Relaxed crystal structures

Nd2O2S (P-3m1), relaxed in r2SCAN+rVV10:
{"group": "P-3m1", "cell": {"a": 3.958, "c": 6.811}, "sites": [["Nd", "2d", "1/3", "2/3", 0.2804], ["O", "2d", "1/3", "2/3", 0.6292], ["S", "1a", 0, 0, 0]]}

Zn3O(SO4)2 (P21/m), relaxed in r2SCAN+rVV10:
{"group": "P2_1/m", "cell": {"a": 7.351, "b": 6.629, "c": 7.727, "beta": 116.23}, "sites": [["Zn", "2a", 0, 0, 0], ["Zn", "2e", 0.1798, 0.25, 0.781], ["Zn", "2e", 0.373, 0.25, 0.257], ["S", "2e", 0.5662, 0.25, 0.7207], ["S", "2e", 0.8523, 0.25, 0.309], ["O", "2e", 0.1326, 0.25, 0.0112], ["O", "2e", 0.404, 0.25, 0.5229], ["O", "2e", 0.4714, 0.25, 0.8548], ["O", "2e", 0.6565, 0.25, 0.3163], ["O", "2e", 1.0156, 0.25, 0.5049], ["O", "4f", 0.1302, 0.5692, 0.7967], ["O", "4f", 0.3019, 0.5696, 0.2428]]}

Na2SO4 (Pnma), relaxed in r2SCAN+rVV10:
{"group": "Pnma", "cell": {"a": 9.425, "b": 6.936, "c": 5.171}, "sites": [["Na", "4a", 0, 0, 0], ["Na", "4c", 0.1419, 0.25, 0.4856], ["S", "4c", 0.3202, 0.25, 0.9913], ["O", "4c", 0.1626, 0.25, 0.9692], ["O", "4c", 0.3634, 0.25, 0.2678], ["O", "8d", 0.123, 0.5764, 0.363]]}
